Relaxed structures from a DFT study of Te on Ge's site at the I3 (T2) stacking fault on (0001) in Ge (P63/mmc)

They can include metastable forms, forms that only their symmetry keeps from distorting, and reference structures, such as a clean host or a free molecule. Many lattices were held, and may come from another functional. Learned potentials proposed many of the starting structures, and made any amorphous part.

A periodic cell with the fault and a point defect at one site (191 Ge and 1 Te atoms), relaxed in r2SCAN:
192
Lattice="11.9986 -6.9274 0 0 13.8548 0 0 0 26.3789" pbc="T T T"
Ge 6.007 -3.465 0.014
Ge 10.004 -3.47 0.001
Ge 8.019 0.002 0.016
Ge 6.016 3.474 0.015
Ge 10.027 3.494 0.048
Ge 0.003 6.936 0.014
Ge 4.011 6.945 0.016
Ge 8.039 6.937 0.048
Ge 1.997 10.399 0.001
Ge 10.972 6.335 2.048
Ge 9.988 -3.458 2.473
Ge 4.134 -0.049 2.455
Ge 7.974 -0.046 2.483
Ge 11.975 0.001 2.483
Ge 10.004 3.393 2.52
Ge 6.025 3.479 2.485
Ge 2.025 3.605 2.456
Ge 3.947 6.929 2.483
Ge 7.94 6.968 2.52
Ge 1.999 10.38 2.473
Ge 5.988 10.37 2.483
Ge 9.95 -5.739 3.342
Ge 7.978 -2.335 3.321
Ge 11.973 -2.297 3.327
Te 1.829 1.057 3.269
Ge 9.952 1.088 3.329
Ge 6.039 1.186 3.345
Ge 4.046 4.638 3.344
Ge 8.025 4.634 3.311
Ge 1.967 8.078 3.321
Ge 5.918 8.076 3.329
Ge 0.004 11.488 3.342
Ge 3.997 11.518 3.328
Ge 7.995 -2.312 5.794
Ge 11.982 -2.304 5.799
Ge 9.996 1.141 5.796
Ge 6.018 1.162 5.811
Ge 4.015 4.632 5.811
Ge 8 4.619 5.785
Ge 11.996 4.607 5.801
Ge 1.995 8.081 5.794
Ge 5.986 8.087 5.796
Ge 9.988 8.086 5.801
Ge 3.995 11.53 5.799
Ge 2.025 1.17 5.952
Ge 6.002 -3.465 6.636
Ge 9.992 -3.466 6.64
Ge 4.044 -0.023 6.646
Ge 8.008 -0.008 6.642
Ge 2.001 3.515 6.646
Ge 6.01 3.47 6.643
Ge 9.993 3.458 6.628
Ge 0 6.931 6.637
Ge 3.997 6.94 6.642
Ge 7.99 6.926 6.628
Ge 11.979 6.917 6.636
Ge 1.994 10.387 6.64
Ge 6 -3.464 9.109
Ge 9.998 -3.46 9.113
Ge 4.004 -0.003 9.122
Ge 7.998 -0.004 9.114
Ge 1.999 3.47 9.123
Ge 6.001 3.465 9.114
Ge 9.995 3.459 9.101
Ge 0 6.928 9.109
Ge 3.995 6.929 9.113
Ge 7.993 6.927 9.101
Ge 11.995 6.926 9.112
Ge 2.002 10.389 9.113
Ge 7.996 -2.311 9.941
Ge 11.993 -2.305 9.942
Ge 1.997 1.153 9.934
Ge 6.003 1.157 9.941
Ge 9.997 1.153 9.935
Ge 4.003 4.621 9.941
Ge 8.001 4.62 9.935
Ge 11.995 4.613 9.932
Ge 1.996 8.081 9.941
Ge 5.996 8.082 9.935
Ge 9.992 8.082 9.932
Ge 4 11.54 9.941
Ge 9.998 -5.773 12.384
Ge 4.001 -2.307 12.391
Ge 8 -2.31 12.39
Ge 2.002 1.156 12.387
Ge 6.002 1.156 12.39
Ge 10.001 1.155 12.386
Ge 0.002 4.619 12.391
Ge 4.002 4.62 12.39
Ge 8.001 4.62 12.386
Ge 1.999 8.083 12.39
Ge 6 8.084 12.386
Ge 0 11.546 12.384
Ge 7.999 -4.619 13.214
Ge 1.998 -1.155 13.212
Ge 6.001 -1.153 13.214
Ge 9.999 -1.154 13.213
Ge -0.001 2.308 13.212
Ge 4.001 2.31 13.214
Ge 8.001 2.31 13.212
Ge 2.001 5.774 13.214
Ge 6.001 5.775 13.212
Ge 10 5.773 13.212
Ge -0.001 9.238 13.214
Ge 4 9.237 13.213
Ge 8.001 -4.618 15.69
Ge 2.001 -1.153 15.688
Ge 6.001 -1.152 15.689
Ge 10 -1.154 15.688
Ge 0.002 2.309 15.688
Ge 4.002 2.31 15.69
Ge 8.002 2.31 15.687
Ge 2.003 5.773 15.689
Ge 6.001 5.775 15.687
Ge 10.001 5.774 15.688
Ge 0.002 9.238 15.69
Ge 4.001 9.238 15.688
Ge 10.001 -5.772 16.516
Ge 4.003 -2.307 16.511
Ge 8.001 -2.307 16.513
Ge 2.003 1.157 16.514
Ge 6.003 1.158 16.515
Ge 10.002 1.155 16.514
Ge 0.003 4.62 16.511
Ge 4.004 4.62 16.516
Ge 8.001 4.619 16.511
Ge 2.002 8.082 16.513
Ge 6.001 8.084 16.514
Ge 0.002 11.548 16.516
Ge 10.003 -5.771 18.968
Ge 4.005 -2.308 18.961
Ge 8 -2.306 18.963
Ge 2.005 1.158 18.965
Ge 6.005 1.158 18.966
Ge 10.002 1.156 18.964
Ge 0.004 4.622 18.961
Ge 4.006 4.621 18.966
Ge 8 4.619 18.96
Ge 2.003 8.081 18.963
Ge 6.001 8.084 18.964
Ge 0.003 11.549 18.968
Ge 6.003 -3.462 19.791
Ge 10.003 -3.457 19.782
Ge 0.008 0.005 19.795
Ge 4.006 0.002 19.788
Ge 8.003 0.002 19.793
Ge 2.004 3.469 19.788
Ge 6.005 3.467 19.795
Ge 9.999 3.465 19.786
Ge 0.004 6.93 19.791
Ge 4.004 6.93 19.792
Ge 8 6.927 19.786
Ge 2.007 10.391 19.782
Ge 6.004 -3.464 22.265
Ge 10.001 -3.454 22.252
Ge 0.004 0.003 22.269
Ge 4.007 0.002 22.261
Ge 8.006 0.002 22.266
Ge 2.005 3.47 22.261
Ge 6.012 3.471 22.271
Ge 9.996 3.459 22.256
Ge 0.002 6.932 22.265
Ge 4.004 6.932 22.266
Ge 7.993 6.927 22.256
Ge 2.009 10.388 22.251
Ge 9.987 -5.763 23.064
Ge 4.003 -2.307 23.09
Ge 8.001 -2.307 23.094
Ge 2.013 1.162 23.093
Ge 6.006 1.159 23.092
Ge 10.001 1.155 23.103
Ge 0.003 4.621 23.091
Ge 4.006 4.622 23.092
Ge 8.01 4.625 23.11
Ge 2.002 8.083 23.094
Ge 6.001 8.084 23.103
Ge 0.003 11.531 23.064
Ge 10.013 -5.77 25.52
Ge 0.009 11.557 25.52
Ge 8.005 -2.304 25.567
Ge 11.996 -2.298 25.564
Ge 2.029 1.172 25.57
Ge 6.029 1.165 25.564
Ge 10.009 1.182 25.577
Ge 4.023 4.639 25.564
Ge 8.023 4.632 25.589
Ge 2.007 8.085 25.567
Ge 6.027 8.078 25.577
Ge 4.007 11.539 25.564
Ge 0.014 0.009 26.347
Ge 4.031 0.005 26.368
Ge 2.02 3.488 26.368

A periodic cell with the fault and a point defect at one site (191 Ge and 1 Te atoms), relaxed in r2SCAN:
192
Lattice="11.9986 -6.9274 0 0 13.8548 0 0 0 26.3789" pbc="T T T"
Ge 9.991 -3.462 0.005
Ge 7.996 0.001 0.015
Ge 11.994 0.005 0.015
Ge 6 3.467 0.005
Ge 9.996 3.461 0.015
Ge 3.997 6.928 0.015
Ge 7.993 6.93 0.016
Ge 1.995 10.387 0.005
Ge 5.999 10.39 0.015
Ge 4.254 -0.156 2.394
Ge 1.989 3.769 2.394
Ge 11.736 6.78 2.396
Ge 9.984 -3.459 2.476
Ge 8.014 -0.003 2.483
Ge 11.987 0.028 2.479
Ge 9.981 3.448 2.48
Ge 6.001 3.468 2.474
Ge 4.002 6.946 2.483
Ge 7.974 6.924 2.481
Ge 1.994 10.381 2.476
Ge 6.015 10.371 2.479
Ge 7.986 -2.305 3.319
Ge 11.945 -2.258 3.335
Te 1.998 1.157 3.301
Ge 6.054 1.171 3.335
Ge 9.996 1.157 3.323
Ge 8.001 4.622 3.318
Ge 11.978 4.558 3.337
Ge 4.038 4.662 3.335
Ge 1.995 8.073 3.319
Ge 5.998 8.082 3.324
Ge 9.933 8.099 3.338
Ge 4.015 11.479 3.335
Ge 7.995 -2.307 5.793
Ge 11.988 -2.297 5.803
Ge 6.009 1.159 5.803
Ge 9.997 1.157 5.794
Ge 4.006 4.629 5.803
Ge 8 4.621 5.792
Ge 11.992 4.606 5.805
Ge 1.997 8.08 5.793
Ge 5.998 8.084 5.794
Ge 9.983 8.086 5.805
Ge 4.002 11.534 5.803
Ge 1.995 1.155 6.037
Ge 6.005 -3.467 6.637
Ge 9.993 -3.458 6.634
Ge 8.006 -0.001 6.636
Ge 11.996 0.011 6.637
Ge 6.004 3.469 6.634
Ge 9.99 3.46 6.638
Ge 4 6.938 6.636
Ge 7.989 6.926 6.638
Ge 1.999 10.386 6.635
Ge 4.038 -0.021 6.658
Ge 1.998 3.512 6.658
Ge 11.956 6.905 6.659
Ge 6 -3.464 9.109
Ge 9.997 -3.462 9.11
Ge 4.01 -0.005 9.129
Ge 8 0.001 9.109
Ge 11.996 0.005 9.109
Ge 1.999 3.48 9.129
Ge 5.997 3.466 9.11
Ge 9.994 3.463 9.11
Ge 3.999 6.932 9.109
Ge 7.994 6.928 9.11
Ge 11.983 6.921 9.13
Ge 1.998 10.392 9.111
Ge 9.988 -5.768 9.943
Ge 7.997 -2.308 9.935
Ge 11.99 -2.301 9.942
Ge 1.997 1.156 9.926
Ge 6.007 1.16 9.943
Ge 9.997 1.155 9.937
Ge 4.005 4.627 9.943
Ge 7.996 4.619 9.936
Ge 11.995 4.61 9.943
Ge 1.998 8.083 9.935
Ge 5.997 8.084 9.937
Ge 3.999 11.538 9.942
Ge 9.994 -5.769 12.391
Ge 7.998 -2.307 12.386
Ge 11.994 -2.306 12.39
Ge 1.998 1.156 12.381
Ge 6 1.159 12.391
Ge 9.997 1.156 12.388
Ge 4.001 4.621 12.391
Ge 7.996 4.619 12.386
Ge 1.998 8.084 12.386
Ge 5.998 8.084 12.388
Ge -0.001 11.544 12.391
Ge 3.997 11.544 12.39
Ge 7.995 -4.616 13.215
Ge 11.996 -4.617 13.212
Ge 1.998 -1.153 13.212
Ge 5.997 -1.153 13.21
Ge 9.995 -1.152 13.215
Ge 3.996 2.31 13.211
Ge 7.998 2.311 13.216
Ge 11.996 2.308 13.215
Ge 1.998 5.774 13.21
Ge 5.999 5.775 13.216
Ge 9.996 5.774 13.21
Ge 3.997 9.236 13.215
Ge 7.997 -4.617 15.69
Ge 11.997 -4.617 15.688
Ge 1.998 -1.153 15.688
Ge 5.997 -1.153 15.685
Ge 9.997 -1.153 15.69
Ge 3.997 2.31 15.687
Ge 7.997 2.31 15.691
Ge 11.995 2.31 15.69
Ge 1.997 5.774 15.685
Ge 5.997 5.775 15.691
Ge 9.997 5.774 15.685
Ge 3.998 9.238 15.69
Ge 9.998 -5.772 16.512
Ge 3.999 -2.306 16.513
Ge 7.997 -2.307 16.511
Ge 1.998 1.156 16.514
Ge 5.997 1.155 16.512
Ge 9.997 1.156 16.514
Ge 0 4.62 16.513
Ge 3.997 4.62 16.512
Ge 7.999 4.621 16.512
Ge 11.996 4.621 16.512
Ge 1.998 8.083 16.511
Ge 5.998 8.084 16.515
Ge 9.999 -5.771 18.961
Ge 3.999 -2.306 18.962
Ge 7.996 -2.306 18.958
Ge 1.999 1.157 18.964
Ge 5.998 1.157 18.961
Ge 9.998 1.157 18.961
Ge 0 4.62 18.962
Ge 3.998 4.62 18.961
Ge 8 4.622 18.959
Ge 1.999 8.082 18.958
Ge 5.999 8.084 18.961
Ge 0 11.549 18.961
Ge 5.999 -3.462 19.785
Ge 9.997 -3.46 19.779
Ge 0.001 0.004 19.792
Ge 3.998 0.004 19.792
Ge 8 0.003 19.784
Ge 2 3.465 19.792
Ge 6.002 3.468 19.779
Ge 9.999 3.466 19.784
Ge -0.001 6.931 19.785
Ge 4 6.93 19.783
Ge 7.999 6.93 19.785
Ge 2 10.392 19.779
Ge 6.001 -3.463 22.257
Ge 9.994 -3.459 22.251
Ge 0.003 0.004 22.268
Ge 3.996 0.004 22.268
Ge 8.001 0.001 22.256
Ge 1.999 3.463 22.268
Ge 6.003 3.469 22.251
Ge 9.995 3.464 22.256
Ge -0.001 6.934 22.258
Ge 4 6.934 22.256
Ge 7.996 6.928 22.257
Ge 1.999 10.389 22.251
Ge 9.993 -5.767 23.079
Ge 7.996 -2.306 23.09
Ge 11.991 -2.304 23.078
Ge 1.999 1.157 23.12
Ge 6.003 1.161 23.078
Ge 9.997 1.156 23.092
Ge 4.004 4.624 23.077
Ge 7.999 4.621 23.091
Ge 1.999 8.083 23.091
Ge 5.998 8.084 23.092
Ge -0.001 11.542 23.078
Ge 3.998 11.542 23.078
Ge 11.975 -2.294 25.545
Ge 6.015 1.164 25.544
Ge 4.013 4.631 25.543
Ge 11.992 4.598 25.544
Ge 9.976 8.09 25.545
Ge 3.998 11.522 25.545
Ge 7.991 -2.305 25.563
Ge 1.998 1.156 25.612
Ge 9.993 1.154 25.563
Ge 8.001 4.622 25.564
Ge 1.996 8.076 25.563
Ge 5.994 8.082 25.563
Ge 4.039 -0.025 26.35
Ge 1.995 3.515 26.35
Ge 11.958 6.906 26.351

A periodic cell with the fault and a point defect at one site (191 Ge and 1 Te atoms), relaxed in r2SCAN:
192
Lattice="11.9986 -6.9274 0 0 13.8548 0 0 0 26.3789" pbc="T T T"
Ge 6.021 -3.437 0.019
Ge 10.002 -3.435 0.025
Ge 4.05 -0.032 0.039
Ge 8.08 0.007 0.027
Ge 5.974 3.449 0.009
Ge 9.953 3.445 0.042
Ge 1.997 3.524 0.039
Ge 0.034 6.933 0.019
Ge 7.959 6.897 0.042
Ge 4.045 6.995 0.027
Ge 2.026 10.38 0.025
Ge 6.004 -3.459 2.492
Ge 10.004 -3.446 2.496
Ge 4.011 -0.003 2.499
Ge 8.013 -0.003 2.494
Ge 2.002 3.477 2.499
Ge 5.999 3.464 2.483
Ge 9.984 3.452 2.509
Ge 0.006 6.93 2.492
Ge 4.003 6.942 2.494
Ge 7.981 6.922 2.509
Ge 2.017 10.388 2.497
Ge 11.974 6.914 2.65
Ge 9.955 -5.748 3.343
Ge 4.007 -2.305 3.337
Ge 7.997 -2.306 3.334
Ge 10.002 1.144 3.339
Ge 2.019 1.167 3.334
Ge 6.008 1.157 3.325
Ge 0.006 4.624 3.337
Ge 4.006 4.626 3.325
Ge 7.989 4.613 3.34
Ge 2.001 8.08 3.334
Ge 5.991 8.091 3.339
Ge -0.001 11.497 3.343
Ge 9.993 -5.768 5.817
Ge 7.998 -2.308 5.804
Ge 11.996 -2.306 5.807
Ge 2.004 1.158 5.807
Ge 6.005 1.156 5.797
Ge 10.003 1.154 5.808
Ge 4.002 4.624 5.797
Ge 7.996 4.618 5.809
Ge 1.999 8.082 5.805
Ge 6 8.087 5.808
Ge 0 11.54 5.817
Ge 4 11.543 5.807
Ge 6.001 -3.461 6.639
Ge 9.997 -3.456 6.64
Ge 0.002 0.002 6.631
Ge 4.006 0.001 6.632
Ge 8.001 0.002 6.634
Ge 2.002 3.471 6.631
Ge 5.997 3.463 6.634
Ge 9.996 3.463 6.639
Ge 0.002 6.929 6.639
Ge 4.001 6.93 6.634
Ge 7.996 6.927 6.639
Ge 2.005 10.388 6.641
Ge 11.997 -6.927 9.106
Ge 5.998 -3.463 9.109
Ge 9.997 -3.463 9.112
Ge 3.999 0.001 9.105
Ge 7.998 0.001 9.106
Ge 1.999 3.465 9.105
Ge 5.997 3.463 9.107
Ge 9.996 3.464 9.11
Ge -0.001 6.928 9.11
Ge 3.998 6.928 9.106
Ge 7.996 6.927 9.11
Ge 1.998 10.391 9.112
Ge 3.998 -2.308 9.934
Ge 7.996 -2.308 9.933
Ge 11.997 -2.309 9.934
Ge 1.998 1.155 9.93
Ge 5.997 1.154 9.934
Ge 9.996 1.153 9.933
Ge 3.997 4.618 9.934
Ge 7.995 4.617 9.933
Ge 11.995 4.618 9.934
Ge 1.998 8.081 9.934
Ge 5.996 8.082 9.933
Ge 9.996 8.081 9.934
Ge 7.996 -2.309 12.383
Ge 11.996 -2.31 12.385
Ge 1.996 1.154 12.382
Ge 5.996 1.154 12.385
Ge 9.996 1.155 12.382
Ge 3.997 4.617 12.385
Ge 7.997 4.618 12.384
Ge 11.995 4.618 12.385
Ge 1.997 8.08 12.383
Ge 5.997 8.081 12.382
Ge 9.996 8.08 12.385
Ge 3.997 11.545 12.385
Ge 11.995 -4.62 13.209
Ge 5.996 -1.155 13.211
Ge 9.994 -1.154 13.207
Ge 3.995 2.307 13.211
Ge 7.997 2.309 13.208
Ge 11.995 2.307 13.209
Ge 1.997 5.772 13.211
Ge 5.997 5.772 13.208
Ge 9.994 5.771 13.213
Ge 3.996 9.234 13.207
Ge 7.995 9.236 13.209
Ge 1.995 12.699 13.209
Ge 11.993 -4.62 15.684
Ge 5.995 -1.155 15.686
Ge 9.991 -1.154 15.68
Ge 3.992 2.306 15.688
Ge 7.997 2.309 15.682
Ge 11.995 2.304 15.683
Ge 1.997 5.771 15.686
Ge 5.998 5.772 15.682
Ge 9.993 5.77 15.69
Ge 3.996 9.231 15.68
Ge 7.992 9.236 15.683
Ge 1.995 12.698 15.684
Ge 7.995 -2.31 16.511
Ge 11.99 -2.308 16.503
Ge 1.991 1.15 16.515
Ge 5.999 1.157 16.507
Ge 9.995 1.154 16.511
Ge 4.001 4.618 16.507
Ge 7.994 4.616 16.516
Ge 11.995 4.614 16.509
Ge 1.997 8.08 16.511
Ge 5.996 8.08 16.511
Ge 9.993 8.082 16.509
Ge 3.996 11.539 16.503
Ge 7.994 -2.309 18.963
Ge 11.989 -2.306 18.951
Ge 9.994 1.15 18.964
Ge 1.995 1.152 18.968
Ge 6.005 1.155 18.955
Ge 4.002 4.623 18.955
Ge 7.986 4.611 18.97
Ge 11.992 4.613 18.96
Ge 1.998 8.078 18.964
Ge 5.992 8.08 18.964
Ge 9.991 8.08 18.96
Ge 3.996 11.537 18.951
Ge 9.995 -3.466 19.786
Ge 4.01 -0.009 19.759
Ge 7.997 -0.002 19.797
Ge 11.996 0 19.789
Ge 1.997 3.478 19.759
Ge 5.988 3.458 19.805
Ge 9.992 3.459 19.787
Ge 3.997 6.928 19.797
Ge 7.992 6.924 19.787
Ge 11.985 6.92 19.788
Ge 1.996 10.389 19.785
Ge 5.997 10.39 19.788
Ge 3.987 -0.001 22.218
Ge 1.992 3.454 22.218
Ge 9.992 -3.456 22.262
Ge 7.972 0.005 22.274
Ge 11.993 -0.002 22.264
Ge 9.976 3.443 22.262
Ge 5.977 3.451 22.286
Ge 3.99 6.902 22.274
Ge 7.97 6.918 22.262
Ge 11.97 6.911 22.269
Ge 2.003 10.382 22.261
Ge 5.994 10.388 22.264
Ge 1.987 1.148 23.045
Ge 3.995 -2.302 23.077
Ge 7.992 -2.307 23.09
Ge 5.961 1.146 23.124
Ge 9.989 1.138 23.093
Ge 0.004 4.611 23.078
Ge 3.973 4.59 23.124
Ge 7.984 4.609 23.092
Ge 11.98 4.594 23.066
Ge 1.998 8.076 23.091
Ge 5.98 8.082 23.093
Ge 9.968 8.078 23.066
Ge 3.026 1.747 25.126
Ge 4.011 -2.314 25.549
Ge 11.975 4.477 25.532
Ge 0.001 4.631 25.55
Ge 9.864 8.132 25.532
Ge 8.011 -2.287 25.559
Ge 6.06 1.115 25.596
Ge 10.051 1.154 25.561
Ge 7.974 4.604 25.562
Ge 3.996 4.691 25.596
Ge 2.024 8.082 25.559
Ge 6.024 8.128 25.56
Te 0.171 0.1 26.345

A periodic cell with the fault and a point defect at one site (191 Ge and 1 Te atoms), relaxed in r2SCAN:
192
Lattice="11.9986 -6.9274 0 0 13.8548 0 0 0 26.3789" pbc="T T T"
Ge 6.013 -3.467 0.016
Ge 9.984 -3.396 0.034
Ge 4.065 -0.017 0.035
Ge 8.001 0.001 0.022
Ge 9.959 3.421 0.033
Ge 2.02 3.526 0.035
Ge 5.997 3.46 0.015
Ge 0.005 6.938 0.016
Ge 4.002 6.926 0.022
Ge 7.943 6.911 0.034
Ge 2.053 10.342 0.034
Ge 6.004 -3.465 2.49
Ge 9.996 -3.451 2.501
Ge 4.015 -0.004 2.503
Ge 8 0 2.491
Ge 2.005 3.477 2.503
Ge 5.999 3.462 2.489
Ge 9.992 3.454 2.501
Ge 0.003 6.93 2.49
Ge 4.001 6.926 2.491
Ge 7.988 6.924 2.502
Ge 2.01 10.381 2.501
Ge 0.003 0.001 2.73
Ge 4.006 -2.314 3.333
Ge 7.993 -2.304 3.335
Ge 9.998 1.145 3.333
Ge 6.008 1.157 3.335
Ge 0 4.624 3.333
Ge 4.007 4.622 3.335
Ge 7.994 4.614 3.333
Ge 2.002 8.072 3.334
Ge 5.991 8.084 3.333
Ge 9.96 -5.751 3.356
Ge 2.041 1.177 3.356
Ge 0.001 11.499 3.356
Ge 7.997 -2.308 5.805
Ge 2.012 1.161 5.826
Ge 6.002 1.154 5.805
Ge 9.997 1.15 5.804
Ge -0.001 4.617 5.806
Ge 4.001 4.62 5.805
Ge 7.998 4.617 5.806
Ge 2 8.077 5.805
Ge 5.996 8.081 5.804
Ge 9.986 8.087 5.825
Ge -0.001 11.53 5.825
Ge 3.999 11.544 5.806
Ge 5.999 -3.465 6.635
Ge 9.997 -3.455 6.642
Ge 0.001 -0.001 6.626
Ge 4.009 -0.005 6.643
Ge 7.999 -0.001 6.636
Ge 2.001 3.473 6.643
Ge 6 3.463 6.635
Ge 9.991 3.456 6.642
Ge 0 6.927 6.635
Ge 4 6.927 6.636
Ge 7.989 6.923 6.643
Ge 2.007 10.384 6.642
Ge 6 -3.464 9.107
Ge 10 -3.461 9.111
Ge 0.002 0 9.103
Ge 4.003 -0.002 9.112
Ge 8 0 9.108
Ge 2.001 3.467 9.112
Ge 6.001 3.464 9.107
Ge 9.997 3.462 9.112
Ge 0.001 6.926 9.107
Ge 4.001 6.927 9.107
Ge 7.997 6.925 9.112
Ge 2.003 10.389 9.111
Ge 9.999 -5.774 9.93
Ge 4.001 -2.311 9.936
Ge 7.998 -2.309 9.933
Ge 2.001 1.154 9.931
Ge 6.001 1.155 9.933
Ge 9.999 1.152 9.934
Ge 0 4.619 9.936
Ge 4.002 4.618 9.933
Ge 7.998 4.616 9.937
Ge 2 8.079 9.933
Ge 5.998 8.082 9.934
Ge 0 11.545 9.93
Ge 10.001 -5.774 12.382
Ge 4.001 -2.31 12.385
Ge 8 -2.31 12.383
Ge 2.001 1.154 12.382
Ge 6.001 1.155 12.383
Ge 10.002 1.154 12.383
Ge 0.001 4.617 12.385
Ge 4.002 4.617 12.383
Ge 8.001 4.618 12.386
Ge 2 8.081 12.382
Ge 6.001 8.083 12.383
Ge 0.001 11.546 12.382
Ge 8.001 -4.619 13.208
Ge 1.999 -1.155 13.208
Ge 6.001 -1.155 13.205
Ge 9.998 -1.155 13.206
Ge 0.001 2.306 13.208
Ge 4 2.308 13.209
Ge 8.001 2.307 13.206
Ge 2.002 5.772 13.205
Ge 5.999 5.773 13.206
Ge 10.001 5.772 13.209
Ge 0.002 9.236 13.208
Ge 4 9.234 13.206
Ge 8.002 -4.619 15.683
Ge 2.001 -1.155 15.683
Ge 6.003 -1.154 15.678
Ge 10 -1.155 15.678
Ge 0.002 2.307 15.683
Ge 4.001 2.308 15.683
Ge 8.002 2.307 15.678
Ge 2.004 5.773 15.678
Ge 6.001 5.773 15.678
Ge 10.002 5.773 15.684
Ge 0.003 9.237 15.683
Ge 4.001 9.235 15.678
Ge 10.003 -5.774 16.512
Ge 4.004 -2.31 16.5
Ge 8.001 -2.308 16.504
Ge 2.001 1.153 16.512
Ge 6.004 1.155 16.503
Ge 10.002 1.153 16.503
Ge 0.003 4.619 16.501
Ge 4.004 4.619 16.504
Ge 8 4.617 16.501
Ge 2.003 8.08 16.504
Ge 6.001 8.082 16.503
Ge 0.003 11.547 16.512
Ge 10.003 -5.776 18.966
Ge 4.004 -2.313 18.95
Ge 7.997 -2.308 18.955
Ge 9.999 1.149 18.954
Ge 1.997 1.151 18.966
Ge 6.004 1.154 18.955
Ge 0.001 4.621 18.951
Ge 4.003 4.619 18.955
Ge 7.996 4.614 18.951
Ge 2.002 8.076 18.955
Ge 5.996 8.081 18.954
Ge 0.001 11.548 18.967
Ge 6.002 -3.466 19.785
Ge 10.001 -3.459 19.773
Ge 0.001 -0.002 19.814
Ge 4.006 -0.004 19.772
Ge 8.001 -0.001 19.787
Ge 2.001 3.468 19.773
Ge 5.999 3.461 19.785
Ge 9.995 3.459 19.772
Ge 0.001 6.928 19.785
Ge 4.001 6.926 19.787
Ge 7.995 6.923 19.772
Ge 2.007 10.387 19.772
Ge 10 -3.44 22.242
Ge 4.023 -0.007 22.241
Ge 2.007 3.485 22.242
Ge 9.986 3.451 22.241
Ge 7.984 6.92 22.241
Ge 2.023 10.377 22.242
Ge 6.009 -3.467 22.259
Ge 0.002 -0.001 22.309
Ge 8.004 0.001 22.261
Ge 5.997 3.461 22.26
Ge 0.004 6.934 22.259
Ge 4.005 6.929 22.261
Ge 9.961 -5.747 23.049
Ge 2.041 1.176 23.049
Ge 0.005 11.497 23.049
Ge 4.008 -2.31 23.08
Ge 8 -2.306 23.092
Ge 6.005 1.153 23.092
Ge 10.002 1.155 23.092
Ge 0.005 4.623 23.081
Ge 4.003 4.621 23.092
Ge 7.999 4.616 23.08
Ge 2.004 8.078 23.092
Ge 6.003 8.082 23.092
Ge 9.741 -5.616 25.471
Ge 2.263 1.305 25.472
Ge 7.997 4.615 25.55
Ge 0.009 11.242 25.471
Ge 4.014 -2.313 25.551
Ge 7.985 -2.289 25.556
Ge 9.997 1.136 25.56
Ge 6.024 1.159 25.557
Ge 0.005 4.63 25.552
Ge 4.017 4.635 25.557
Ge 2.012 8.056 25.556
Ge 5.984 8.086 25.56
Te 0.002 -0.001 26.375
